Relaxed crystal structures

CsSr2Sb (Fm-3m), relaxed in r2SCAN+rVV10:
{"group": "Fm-3m", "cell": {"a": 8.341}, "sites": [["Sb", "4a", 0, 0, 0], ["Cs", "4b", 0.5, 0.5, 0.5], ["Sr", "8c", 0.25, 0.25, 0.25]]}

Sr2Sn (Fm-3m), relaxed in r2SCAN+rVV10:
{"group": "Fm-3m", "cell": {"a": 7.971}, "sites": [["Sn", "4a", 0, 0, 0], ["Sr", "8c", 0.25, 0.25, 0.25]]}

Cs2SrPb (Fm-3m), relaxed in r2SCAN+rVV10:
{"group": "Fm-3m", "cell": {"a": 9.257}, "sites": [["Pb", "4a", 0, 0, 0], ["Sr", "4b", 0.5, 0.5, 0.5], ["Cs", "8c", 0.25, 0.25, 0.25]]}
